Relaxed structures from a DFT study of an adatom of B on free-standing monolayer 2H-MoS2

They can include metastable forms and reference structures, such as a clean host or a free molecule. Learned potentials proposed many of the starting structures, and made any amorphous part.

A slab (BMo36S72, charge +1, net moment 2 μB), relaxed in HSE06:
109
Lattice="18.902 0 0 -9.451 16.3696 0 0 0 19" pbc="T T F"
S 7.811 15.423 7.733
S 3.154 1.82 7.836
S 6.302 1.818 7.822
S 9.449 1.819 7.817
S 12.596 1.824 7.815
S 15.743 1.838 7.813
S -0.002 1.885 7.764
S -1.579 4.543 7.831
S 1.581 4.537 7.834
S 4.726 4.548 7.822
S 7.876 4.547 7.816
S 11.026 4.55 7.815
S 14.176 4.557 7.819
S -3.147 7.276 7.826
S 0.002 7.268 7.83
S 3.15 7.273 7.824
S 6.301 7.274 7.817
S 9.454 7.274 7.815
S 12.605 7.278 7.819
S -4.723 10.006 7.826
S -1.574 10.004 7.826
S 1.578 10.004 7.823
S 4.727 10.001 7.818
S 7.878 9.997 7.815
S 11.035 9.999 7.82
S -6.306 12.732 7.833
S -3.156 12.737 7.83
S 0.001 12.734 7.823
S 3.159 12.737 7.821
S 6.312 12.722 7.813
S 9.465 12.717 7.815
S -7.819 15.426 7.766
S -4.731 15.469 7.836
S -1.577 15.461 7.824
S 1.574 15.462 7.818
S 4.722 15.474 7.813
Mo 9.446 16.366 9.113
Mo 15.749 0.037 9.349
Mo 3.145 0.012 9.389
Mo 6.304 0.003 9.376
Mo 9.452 0.003 9.368
Mo 12.6 0.005 9.365
Mo 1.585 2.718 9.386
Mo 4.733 2.732 9.375
Mo 7.878 2.73 9.367
Mo 11.023 2.732 9.364
Mo 14.168 2.738 9.366
Mo 17.315 2.721 9.378
Mo 0.001 5.447 9.38
Mo -3.152 5.458 9.375
Mo 3.155 5.457 9.375
Mo 6.304 5.457 9.367
Mo 9.452 5.457 9.364
Mo 12.599 5.46 9.366
Mo -4.724 8.185 9.372
Mo -1.573 8.184 9.375
Mo 1.578 8.184 9.373
Mo 4.728 8.184 9.368
Mo 7.878 8.181 9.364
Mo 11.028 8.182 9.367
Mo -6.3 10.911 9.376
Mo -3.15 10.915 9.375
Mo 0.004 10.915 9.372
Mo 3.157 10.915 9.368
Mo 6.305 10.909 9.365
Mo 9.456 10.901 9.367
Mo -4.732 13.647 9.381
Mo -1.574 13.644 9.373
Mo 1.581 13.646 9.368
Mo 7.906 13.621 9.35
Mo 11.015 13.637 9.382
Mo 4.742 13.651 9.362
S 3.173 1.832 10.927
S 6.311 1.824 10.922
S 9.452 1.822 10.915
S 12.593 1.824 10.914
S 15.727 1.833 10.914
S -1.58 4.546 10.925
S 7.879 4.549 10.914
S 11.024 4.549 10.913
S 1.584 4.55 10.924
S 4.735 4.553 10.921
S 14.168 4.554 10.919
S -3.15 7.278 10.922
S 0.003 7.274 10.922
S 3.155 7.279 10.92
S 6.304 7.275 10.915
S 9.452 7.272 10.914
S 12.6 7.275 10.917
S -4.723 10.002 10.922
S -1.571 10.005 10.921
S 1.581 10.007 10.918
S 4.729 10.004 10.916
S 7.876 9.994 10.914
S 11.028 9.993 10.92
S -6.303 12.726 10.926
S -3.149 12.734 10.923
S 0.006 12.735 10.918
S 3.164 12.74 10.911
S 6.316 12.733 10.903
S 9.451 12.704 10.916
S -4.717 15.466 10.925
S -1.569 15.462 10.921
S 1.578 15.463 10.916
S 4.734 15.473 10.903
S 7.937 15.494 10.912
S 0.006 1.867 11.109
S -7.821 15.435 11.125
B 0.087 0.041 11.267

A slab (BMo36S72, net moment 1 μB), relaxed in HSE06:
109
Lattice="18.902 0 0 -9.451 16.3696 0 0 0 19" pbc="T T F"
S 0 2.024 7.726
S -7.79 15.386 7.823
S 7.79 15.385 7.823
S 3.181 1.812 7.897
S 6.312 1.816 7.927
S 9.451 1.817 7.935
S 12.591 1.816 7.927
S 15.722 1.813 7.897
S 7.879 4.55 7.934
S 11.023 4.55 7.934
S -1.597 4.588 7.897
S 1.598 4.588 7.896
S 4.735 4.559 7.922
S 14.167 4.559 7.922
S -3.156 7.295 7.932
S 0 7.294 7.928
S 3.156 7.295 7.932
S 6.302 7.282 7.94
S 9.451 7.278 7.942
S 12.6 7.282 7.94
S -4.727 10.01 7.946
S -1.576 10.014 7.943
S 1.577 10.013 7.943
S 4.727 10.01 7.947
S 7.874 10.002 7.946
S 11.028 10.002 7.946
S -6.307 12.724 7.948
S -3.154 12.735 7.946
S 0 12.735 7.945
S 3.154 12.735 7.946
S 6.307 12.723 7.947
S -4.722 15.458 7.933
S -1.575 15.458 7.94
S 1.575 15.458 7.94
S 4.722 15.458 7.933
S 9.451 12.718 7.955
Mo -0.001 0.087 9.012
Mo 1.607 2.736 9.399
Mo 17.296 2.736 9.4
Mo 3.139 0.001 9.464
Mo 6.299 0.002 9.483
Mo 9.451 0.002 9.487
Mo 12.604 0.002 9.483
Mo 15.763 0.001 9.464
Mo 4.732 2.732 9.463
Mo 7.877 2.729 9.48
Mo 11.025 2.729 9.48
Mo 14.171 2.732 9.462
Mo -3.155 5.469 9.468
Mo 0 5.459 9.455
Mo 3.156 5.468 9.468
Mo 6.303 5.459 9.48
Mo 9.451 5.457 9.485
Mo 12.599 5.459 9.48
Mo -4.726 8.189 9.49
Mo -1.576 8.19 9.483
Mo 1.576 8.19 9.483
Mo 4.727 8.189 9.49
Mo 7.876 8.183 9.492
Mo 11.027 8.183 9.492
Mo -6.3 10.912 9.497
Mo -3.151 10.917 9.494
Mo 0 10.917 9.492
Mo 3.151 10.917 9.494
Mo 6.301 10.912 9.497
Mo 9.451 10.901 9.496
Mo -4.732 13.645 9.49
Mo -1.576 13.644 9.492
Mo 1.577 13.644 9.492
Mo 4.733 13.645 9.49
Mo 7.883 13.629 9.493
Mo 11.019 13.629 9.493
S 0 1.71 10.892
S 3.144 1.83 10.989
S 6.296 1.825 11.024
S 9.451 1.822 11.031
S 12.607 1.825 11.024
S 15.758 1.83 10.989
S -1.573 4.525 10.985
S 1.573 4.525 10.985
S 4.723 4.547 11.018
S 7.875 4.546 11.03
S 11.028 4.546 11.03
S 14.179 4.547 11.018
S -3.148 7.274 11.03
S 0 7.264 11.021
S 3.148 7.274 11.03
S 6.299 7.271 11.036
S 9.451 7.271 11.037
S 12.603 7.271 11.036
S -4.723 10.004 11.042
S -1.574 10.004 11.038
S 1.574 10.004 11.038
S 4.723 10.004 11.043
S 7.875 9.996 11.045
S 11.028 9.996 11.045
S -6.301 12.731 11.041
S -3.154 12.739 11.04
S 0 12.736 11.04
S 3.155 12.739 11.04
S 6.301 12.732 11.041
S 9.451 12.714 11.036
S -4.74 15.474 11.024
S -1.579 15.466 11.034
S 1.579 15.466 11.034
S 4.74 15.474 11.024
B 9.452 16.178 11.083
S -7.799 15.4 11.274
S 7.8 15.401 11.273

A slab (BMo36S72, net moment 1 μB), relaxed in HSE06:
109
Lattice="18.902 0 0 -9.451 16.3696 0 0 0 19" pbc="T T F"
S 7.697 15.357 7.726
S 0.022 1.929 7.824
S -7.766 15.422 7.823
S 6.304 1.817 7.947
S 9.445 1.816 7.941
S 12.586 1.821 7.923
S 15.742 1.847 7.898
S 1.586 4.546 7.948
S 4.726 4.549 7.947
S 7.874 4.545 7.943
S 11.023 4.548 7.935
S -1.575 4.55 7.934
S 14.174 4.557 7.928
S -3.149 7.276 7.941
S -0.001 7.27 7.947
S 3.146 7.27 7.947
S 6.296 7.27 7.941
S 9.451 7.271 7.935
S 12.603 7.276 7.936
S -4.724 10.004 7.941
S -1.578 10.001 7.945
S 1.567 9.997 7.944
S 4.712 9.988 7.933
S 7.871 9.989 7.923
S 11.034 9.995 7.928
S -6.297 12.729 7.934
S -3.154 12.733 7.947
S -0.009 12.727 7.944
S 3.134 12.722 7.929
S 6.276 12.691 7.897
S 9.472 12.708 7.898
S -4.72 15.469 7.948
S -1.581 15.458 7.947
S 1.556 15.455 7.933
S 4.678 15.458 7.897
S 3.163 1.826 7.956
Mo 9.377 16.324 9.012
Mo 15.729 0.022 9.4
Mo 7.884 13.61 9.399
Mo 3.158 0.012 9.494
Mo 6.302 0 9.498
Mo -1.57 2.717 9.465
Mo 1.59 2.727 9.494
Mo 4.736 2.733 9.497
Mo 7.878 2.728 9.493
Mo 11.023 2.728 9.481
Mo 14.17 2.731 9.464
Mo 0 5.448 9.491
Mo 3.151 5.457 9.498
Mo 6.302 5.457 9.493
Mo 9.451 5.456 9.486
Mo 12.6 5.456 9.481
Mo 15.751 5.453 9.484
Mo -1.577 8.182 9.492
Mo 1.572 8.181 9.495
Mo 4.722 8.181 9.491
Mo 7.875 8.181 9.481
Mo 11.026 8.182 9.481
Mo 14.175 8.183 9.487
Mo -3.153 10.912 9.492
Mo -0.003 10.91 9.493
Mo 3.146 10.909 9.484
Mo 6.293 10.902 9.469
Mo 9.451 10.905 9.463
Mo 12.599 10.914 9.483
Mo -7.882 13.65 9.464
Mo -4.732 13.645 9.491
Mo -1.579 13.639 9.495
Mo 1.57 13.639 9.484
Mo 4.723 13.639 9.456
Mo -0.004 16.368 9.491
Mo 3.137 16.367 9.469
S 7.971 15.514 10.891
S 3.166 1.827 11.037
S 6.308 1.821 11.046
S 9.456 1.819 11.037
S 12.603 1.816 11.019
S 15.745 1.807 10.99
S -1.58 4.527 11.025
S 1.576 4.546 11.041
S 7.88 4.549 11.038
S 11.028 4.546 11.031
S 14.174 4.539 11.025
S 4.732 4.551 11.046
S -3.153 7.269 11.035
S -0.004 7.268 11.041
S 3.149 7.277 11.043
S 6.304 7.278 11.037
S 9.451 7.276 11.031
S 12.599 7.273 11.032
S -4.732 10.003 11.035
S -1.579 10.001 11.04
S 1.575 10.004 11.039
S 4.726 10.006 11.031
S 7.875 10.006 11.019
S 11.018 10.005 11.025
S -6.32 12.737 11.025
S -3.158 12.731 11.041
S 0.001 12.73 11.039
S 3.16 12.737 11.022
S 6.319 12.744 10.986
S 9.438 12.731 10.989
S -4.725 15.46 11.041
S -1.574 15.457 11.043
S 1.578 15.458 11.031
S 4.746 15.469 10.986
B 0.166 0.096 11.082
S 0.014 1.914 11.274
S -7.786 15.423 11.272

A slab (BMo36S72, charge -1, net moment 2 μB), relaxed in HSE06:
109
Lattice="18.902 0 0 -9.451 16.3696 0 0 0 19" pbc="T T F"
S 0.005 1.985 7.801
S -7.728 15.38 7.799
S 7.732 15.377 7.796
S 3.17 1.83 7.949
S 15.74 1.83 7.949
S 9.455 12.716 7.948
S 6.314 1.818 7.967
S 9.455 1.817 7.976
S 12.596 1.818 7.967
S 7.88 4.549 7.975
S 11.029 4.549 7.975
S -1.581 4.573 7.953
S 1.589 4.573 7.953
S 4.732 4.558 7.967
S 14.178 4.558 7.967
S -3.145 7.285 7.977
S 0.004 7.286 7.975
S 3.153 7.285 7.977
S 6.301 7.279 7.976
S 9.455 7.276 7.975
S 12.608 7.279 7.976
S -4.714 10.003 7.976
S -1.569 10.007 7.981
S 1.576 10.007 7.981
S 4.721 10.002 7.976
S 7.873 9.999 7.966
S 11.036 9.999 7.967
S -6.281 12.714 7.952
S -3.139 12.729 7.975
S 0.003 12.731 7.981
S 3.146 12.729 7.975
S 6.287 12.712 7.951
S -4.696 15.459 7.953
S -1.565 15.457 7.977
S 1.572 15.457 7.977
S 4.702 15.458 7.952
Mo -9.451 16.368 8.968
Mo 3.166 0.007 9.473
Mo 6.308 -0.001 9.517
Mo 9.454 0 9.526
Mo 12.601 -0.002 9.516
Mo 15.743 0.006 9.471
Mo -1.58 2.737 9.473
Mo 1.589 2.738 9.474
Mo 4.735 2.734 9.505
Mo 7.881 2.729 9.52
Mo 11.029 2.729 9.52
Mo 14.175 2.733 9.505
Mo -3.146 5.463 9.516
Mo 0.004 5.458 9.51
Mo 3.153 5.463 9.517
Mo 6.304 5.46 9.52
Mo 9.455 5.458 9.522
Mo 12.605 5.46 9.52
Mo -4.72 8.188 9.526
Mo -1.571 8.189 9.527
Mo 1.578 8.189 9.527
Mo 4.727 8.188 9.526
Mo 7.878 8.186 9.52
Mo 11.031 8.186 9.52
Mo -6.292 10.913 9.516
Mo -3.144 10.915 9.527
Mo 0.003 10.915 9.53
Mo 3.151 10.914 9.527
Mo 6.299 10.913 9.516
Mo 9.454 10.909 9.504
Mo -7.87 13.632 9.472
Mo -4.722 13.643 9.51
Mo -1.57 13.641 9.527
Mo 1.577 13.641 9.527
Mo 4.728 13.643 9.51
Mo 7.876 13.631 9.471
S 3.15 1.818 11.027
S 15.76 1.818 11.027
S -1.568 4.532 11.048
S 1.575 4.532 11.048
S -6.31 12.746 11.047
S 6.317 12.746 11.047
S 9.454 12.74 11.026
S -4.738 15.467 11.048
S 4.745 15.467 11.047
B 0.005 0.003 11.077
S 6.299 1.821 11.062
S 9.455 1.821 11.07
S 12.61 1.82 11.062
S 4.727 4.545 11.062
S 7.878 4.548 11.068
S 11.031 4.548 11.068
S 14.183 4.544 11.062
S -3.145 7.274 11.072
S 0.004 7.268 11.07
S 3.152 7.274 11.072
S 6.305 7.277 11.07
S 9.455 7.279 11.068
S 12.605 7.277 11.07
S -4.724 10.009 11.072
S -1.572 10.005 11.077
S 1.579 10.005 11.077
S 4.731 10.009 11.072
S 7.882 10.01 11.062
S 11.027 10.011 11.062
S -3.154 12.738 11.069
S 0.003 12.734 11.077
S 3.161 12.738 11.069
S -1.575 15.462 11.072
S 1.582 15.461 11.072
S 0.005 1.852 11.204
S -7.845 15.448 11.202
S 7.855 15.448 11.198

A slab (BMo36S72, charge +2, net moment 1 μB), relaxed in rev-vdW-DF2:
109
Lattice="19.0201 0 0 -9.5101 16.4719 0 0 0 19" pbc="T T F"
S 3.174 1.833 7.689
S 6.342 1.832 7.677
S 9.51 1.831 7.671
S 12.678 1.832 7.678
S 15.846 1.832 7.689
S 0 1.85 7.673
S -1.591 4.555 7.698
S 1.591 4.556 7.698
S 4.757 4.576 7.677
S 7.926 4.576 7.667
S 11.094 4.576 7.667
S 14.263 4.576 7.678
S -3.171 7.315 7.68
S 0 7.305 7.687
S 3.171 7.316 7.68
S 6.341 7.32 7.671
S 9.51 7.319 7.667
S 12.68 7.32 7.671
S -4.759 10.067 7.679
S -1.588 10.064 7.681
S 1.588 10.064 7.681
S 4.76 10.068 7.679
S 7.925 10.063 7.677
S 11.095 10.063 7.677
S -6.36 12.816 7.697
S -3.183 12.819 7.686
S 0 12.814 7.68
S 3.183 12.819 7.686
S 6.36 12.816 7.697
S 9.51 12.807 7.689
S -7.908 15.546 7.673
S 7.907 15.546 7.673
S -4.769 15.572 7.697
S -1.589 15.56 7.679
S 1.589 15.56 7.679
S 4.769 15.571 7.697
Mo 0 0 9.157
Mo 9.51 0.004 9.245
Mo 7.929 2.749 9.241
Mo 11.091 2.749 9.241
Mo 6.346 5.492 9.241
Mo 9.51 5.49 9.237
Mo 12.674 5.491 9.241
Mo -1.587 8.23 9.249
Mo 1.587 8.23 9.249
Mo 4.759 8.233 9.245
Mo 7.927 8.23 9.241
Mo 11.093 8.23 9.241
Mo 14.261 8.233 9.245
Mo -3.176 10.982 9.249
Mo 0 10.981 9.247
Mo 3.176 10.982 9.249
Mo -1.589 13.731 9.249
Mo 1.589 13.731 9.249
Mo 3.16 0.029 9.273
Mo 6.341 0.007 9.253
Mo 12.678 0.007 9.254
Mo 15.859 0.029 9.274
Mo 1.606 2.722 9.274
Mo 17.414 2.722 9.274
Mo 4.766 2.751 9.254
Mo 14.254 2.751 9.255
Mo 0 5.473 9.26
Mo 3.177 5.488 9.254
Mo 15.843 5.488 9.254
Mo 6.346 10.976 9.254
Mo 9.51 10.969 9.254
Mo 12.674 10.976 9.253
Mo -4.77 13.735 9.26
Mo 4.77 13.735 9.26
Mo 7.955 13.72 9.274
Mo 11.065 13.72 9.273
S 6.357 1.838 10.819
S 9.51 1.835 10.812
S 12.663 1.838 10.82
S 3.208 1.852 10.841
S 15.812 1.852 10.841
S -1.596 4.577 10.826
S 1.597 4.577 10.825
S 4.771 4.586 10.82
S 7.931 4.578 10.81
S 11.089 4.578 10.81
S 14.249 4.585 10.82
S -3.175 7.323 10.818
S 0 7.316 10.819
S 3.175 7.323 10.818
S 6.345 7.318 10.812
S 9.51 7.314 10.81
S 12.675 7.318 10.812
S 7.924 10.047 10.82
S 11.096 10.047 10.82
S -4.756 10.06 10.817
S -1.586 10.065 10.815
S 1.586 10.065 10.815
S 4.756 10.061 10.818
S -6.344 12.801 10.825
S -3.174 12.813 10.819
S 0 12.813 10.815
S 3.174 12.813 10.819
S 6.344 12.801 10.825
S 9.51 12.767 10.841
S -4.748 15.566 10.825
S -1.581 15.56 10.817
S 1.58 15.56 10.817
S 4.748 15.565 10.825
S 0 1.83 10.937
S -7.925 15.557 10.936
S 7.925 15.557 10.936
B -0.001 0 11.333

A slab (BMo36S72, charge +1), relaxed in rev-vdW-DF2:
109
Lattice="19.0201 0 0 -9.5101 16.4719 0 0 0 19" pbc="T T F"
S 0 1.842 7.676
S 3.172 1.832 7.693
S 6.342 1.83 7.683
S 9.51 1.829 7.68
S 12.679 1.83 7.684
S 15.848 1.832 7.694
S -1.589 4.554 7.7
S 1.588 4.555 7.7
S 4.756 4.577 7.683
S 7.925 4.576 7.676
S 11.095 4.576 7.677
S 14.264 4.577 7.684
S -3.17 7.316 7.688
S 0 7.306 7.694
S 3.169 7.316 7.688
S 6.339 7.321 7.68
S 9.51 7.32 7.676
S 12.681 7.321 7.68
S -4.759 10.069 7.688
S -1.587 10.065 7.689
S 1.587 10.065 7.689
S 4.759 10.069 7.688
S 7.924 10.065 7.683
S 11.096 10.065 7.683
S -6.36 12.819 7.7
S -3.183 12.819 7.694
S 0 12.814 7.689
S 3.183 12.819 7.694
S 6.36 12.819 7.7
S 9.51 12.809 7.694
S -7.915 15.551 7.676
S -4.772 15.57 7.699
S -1.589 15.559 7.688
S 1.59 15.559 7.688
S 4.772 15.57 7.7
S 7.915 15.551 7.676
Mo 0 0 9.174
Mo 7.928 2.748 9.248
Mo 11.092 2.748 9.248
Mo 6.344 5.492 9.248
Mo 9.51 5.491 9.245
Mo 12.676 5.492 9.248
Mo 7.926 8.232 9.248
Mo 11.094 8.232 9.248
Mo 3.158 0.031 9.269
Mo 6.338 0.006 9.259
Mo 9.51 0.003 9.253
Mo 12.682 0.006 9.259
Mo 15.862 0.031 9.27
Mo 1.606 2.72 9.27
Mo 17.415 2.72 9.27
Mo 4.765 2.751 9.257
Mo 14.255 2.751 9.257
Mo 0 5.472 9.265
Mo 3.174 5.486 9.259
Mo 15.846 5.486 9.259
Mo -1.586 8.231 9.257
Mo 1.586 8.231 9.257
Mo 4.757 8.235 9.253
Mo 14.263 8.235 9.253
Mo -3.175 10.983 9.256
Mo 0 10.981 9.255
Mo 3.175 10.983 9.257
Mo 6.346 10.98 9.259
Mo 9.51 10.969 9.257
Mo 12.674 10.98 9.259
Mo -4.771 13.736 9.265
Mo -1.589 13.73 9.256
Mo 1.589 13.73 9.257
Mo 4.771 13.736 9.265
Mo 7.958 13.722 9.27
Mo 11.063 13.721 9.27
S 3.204 1.85 10.846
S 6.352 1.837 10.824
S 9.51 1.834 10.819
S 12.668 1.837 10.825
S 15.816 1.85 10.847
S -1.591 4.568 10.828
S 1.591 4.568 10.828
S 4.767 4.582 10.824
S 7.929 4.578 10.816
S 11.091 4.578 10.816
S 14.253 4.582 10.825
S -3.173 7.32 10.824
S 0 7.315 10.825
S 3.173 7.32 10.824
S 6.343 7.319 10.819
S 9.51 7.316 10.816
S 12.677 7.319 10.819
S -4.757 10.064 10.824
S -1.586 10.065 10.823
S 1.586 10.065 10.823
S 4.757 10.064 10.824
S 7.925 10.052 10.824
S 11.095 10.053 10.824
S -6.349 12.81 10.828
S -3.175 12.815 10.825
S 0 12.813 10.823
S 3.175 12.815 10.825
S 6.349 12.809 10.828
S 9.51 12.772 10.846
S -4.758 15.566 10.828
S -1.584 15.56 10.823
S 1.584 15.56 10.824
S 4.758 15.566 10.828
S 0 1.836 10.981
S -7.92 15.554 10.98
S 7.92 15.554 10.981
B -0.001 0.001 11.324

A slab (BMo36S72, net moment 1 μB), relaxed in rev-vdW-DF2:
109
Lattice="19.0201 0 0 -9.5101 16.4719 0 0 0 19" pbc="T T F"
S 7.858 15.518 7.73
S 3.165 1.827 7.847
S 6.336 1.826 7.834
S 9.507 1.829 7.831
S 12.676 1.834 7.826
S 15.849 1.848 7.821
S -0.002 1.888 7.768
S -1.585 4.57 7.839
S 1.587 4.566 7.841
S 4.75 4.574 7.834
S 7.922 4.574 7.83
S 11.095 4.577 7.828
S 14.267 4.583 7.83
S -3.166 7.321 7.839
S 0.001 7.316 7.841
S 3.168 7.319 7.837
S 6.337 7.319 7.831
S 9.511 7.32 7.829
S 12.684 7.323 7.832
S -4.753 10.069 7.839
S -1.584 10.067 7.839
S 1.587 10.066 7.837
S 4.755 10.064 7.832
S 7.926 10.062 7.826
S 11.103 10.064 7.831
S -6.345 12.814 7.839
S -3.174 12.815 7.841
S 0.001 12.813 7.837
S 3.176 12.815 7.832
S 6.35 12.803 7.821
S 9.525 12.802 7.821
S -7.877 15.527 7.768
S -4.763 15.563 7.841
S -1.587 15.556 7.837
S 1.583 15.558 7.831
S 4.753 15.569 7.821
Mo 9.494 16.464 9.14
Mo 3.157 0.001 9.408
Mo 6.339 0 9.406
Mo 9.51 0.001 9.401
Mo 12.68 0.004 9.395
Mo 15.858 0.035 9.368
Mo 1.58 2.734 9.408
Mo 4.757 2.746 9.402
Mo 7.924 2.745 9.399
Mo 11.093 2.747 9.396
Mo 17.434 2.735 9.404
Mo 14.26 2.753 9.394
Mo -3.168 5.489 9.406
Mo 0.001 5.483 9.409
Mo 3.169 5.49 9.406
Mo 6.339 5.49 9.399
Mo 9.509 5.49 9.396
Mo 12.679 5.493 9.398
Mo -4.754 8.237 9.404
Mo -1.583 8.236 9.407
Mo 1.587 8.236 9.406
Mo 4.756 8.236 9.402
Mo 7.925 8.233 9.396
Mo 11.097 8.234 9.398
Mo -6.34 10.983 9.406
Mo -3.169 10.983 9.407
Mo 0.003 10.983 9.405
Mo 3.175 10.984 9.401
Mo 6.344 10.98 9.395
Mo 9.514 10.973 9.394
Mo -4.762 13.732 9.409
Mo -1.584 13.728 9.406
Mo 1.59 13.73 9.401
Mo 4.77 13.735 9.392
Mo 7.959 13.716 9.368
Mo 11.085 13.731 9.404
S 6.362 12.824 10.947
S 4.776 15.57 10.947
S 3.182 1.837 10.977
S 6.342 1.832 10.971
S 9.51 1.832 10.967
S 12.677 1.834 10.963
S 15.834 1.841 10.964
S -1.584 4.568 10.974
S 1.585 4.571 10.973
S 4.758 4.576 10.971
S 7.925 4.576 10.965
S 11.093 4.576 10.964
S 14.26 4.576 10.968
S -3.169 7.32 10.973
S 0.002 7.318 10.974
S 3.172 7.322 10.973
S 6.342 7.32 10.967
S 9.51 7.319 10.964
S 12.679 7.32 10.969
S -4.755 10.067 10.973
S -1.582 10.068 10.974
S 1.591 10.07 10.971
S 4.76 10.069 10.968
S 7.927 10.062 10.963
S 11.094 10.061 10.968
S -6.347 12.817 10.974
S -3.172 12.815 10.974
S 0.006 12.814 10.971
S 3.184 12.82 10.963
S 9.511 12.793 10.964
S -4.759 15.56 10.974
S -1.583 15.558 10.973
S 1.59 15.56 10.967
S 7.983 15.59 10.988
S 0.007 1.896 11.215
S -7.866 15.53 11.214
B 0.093 0.056 11.27

A slab (BMo36S72, charge -1, net moment 2 μB), relaxed in rev-vdW-DF2:
109
Lattice="19.0201 0 0 -9.5101 16.4719 0 0 0 19" pbc="T T F"
S 0 1.921 7.766
S -7.849 15.511 7.767
S 7.849 15.512 7.768
S 3.172 1.831 7.869
S 6.34 1.825 7.875
S 9.51 1.826 7.879
S 12.68 1.826 7.875
S 15.848 1.831 7.87
S -1.589 4.579 7.869
S 1.589 4.579 7.869
S 4.751 4.578 7.875
S 7.923 4.574 7.878
S 11.097 4.574 7.878
S 14.269 4.578 7.875
S -3.168 7.323 7.882
S 0 7.321 7.882
S 3.168 7.323 7.882
S 6.336 7.323 7.88
S 9.51 7.322 7.878
S 12.684 7.323 7.88
S -4.752 10.067 7.882
S -1.584 10.067 7.884
S 1.584 10.067 7.884
S 4.752 10.067 7.882
S 7.921 10.068 7.876
S 11.099 10.068 7.876
S -6.34 12.806 7.87
S -3.17 12.811 7.882
S 0 12.81 7.884
S 3.17 12.812 7.882
S 6.34 12.807 7.87
S 9.51 12.809 7.87
S -4.751 15.558 7.869
S -1.584 15.553 7.882
S 1.584 15.554 7.882
S 4.751 15.558 7.87
Mo 0.001 0.003 9.088
Mo -1.58 2.74 9.424
Mo 1.579 2.74 9.424
Mo 4.756 2.746 9.438
Mo 7.924 2.743 9.444
Mo 11.096 2.743 9.444
Mo 14.264 2.746 9.438
Mo -3.166 5.491 9.446
Mo 0 5.485 9.443
Mo 3.166 5.491 9.446
Mo 6.337 5.491 9.444
Mo 9.51 5.49 9.444
Mo 12.682 5.491 9.444
Mo -4.753 8.237 9.45
Mo 4.753 8.237 9.449
Mo 7.923 8.237 9.444
Mo 11.097 8.237 9.444
Mo -6.338 10.984 9.446
Mo 6.338 10.984 9.446
Mo 9.51 10.979 9.438
Mo -7.928 13.733 9.425
Mo -4.761 13.729 9.443
Mo 4.761 13.73 9.444
Mo 7.928 13.734 9.426
Mo -6.349 16.469 9.424
Mo -3.172 16.468 9.446
Mo 0 16.469 9.449
Mo 3.172 16.468 9.446
Mo 6.349 16.469 9.425
Mo -1.584 8.236 9.451
Mo 1.584 8.236 9.451
Mo -3.17 10.982 9.451
Mo 0 10.981 9.452
Mo 3.169 10.982 9.451
Mo -1.586 13.725 9.451
Mo 1.586 13.725 9.451
S 3.171 1.83 10.997
S 6.335 1.83 11.01
S 9.51 1.83 11.013
S 12.685 1.83 11.011
S 15.849 1.831 10.998
S -1.579 4.561 11.007
S 1.579 4.561 11.007
S 4.752 4.571 11.01
S 7.923 4.574 11.01
S 11.096 4.574 11.01
S 14.267 4.572 11.011
S -3.168 7.319 11.017
S 0 7.313 11.016
S 3.168 7.318 11.017
S 6.34 7.32 11.013
S 9.51 7.322 11.01
S 12.68 7.32 11.013
S -4.756 10.069 11.017
S -1.585 10.066 11.019
S 1.585 10.066 11.019
S 4.756 10.069 11.017
S 7.927 10.069 11.011
S 11.093 10.069 11.011
S -6.35 12.823 11.007
S -3.177 12.815 11.016
S 0 12.812 11.019
S 3.177 12.815 11.016
S 6.35 12.823 11.007
S 9.51 12.809 10.998
S -4.771 15.559 11.007
S -1.588 15.556 11.017
S 1.588 15.556 11.017
S 4.771 15.559 11.007
B 0 -0.001 11.234
S 0 1.855 11.199
S -7.903 15.543 11.201
S 7.902 15.543 11.202
